Relaxed crystal structures

TbScGe (I4/mmm), relaxed in PBEsol:
{"group": "I4/mmm", "cell": {"a": 4.193, "c": 15.389}, "sites": [["Tb", "4e", 0, 0, 0.1767], ["Sc", "4c", 0, 0.5, 0], ["Ge", "4e", 0, 0, 0.3715]]}
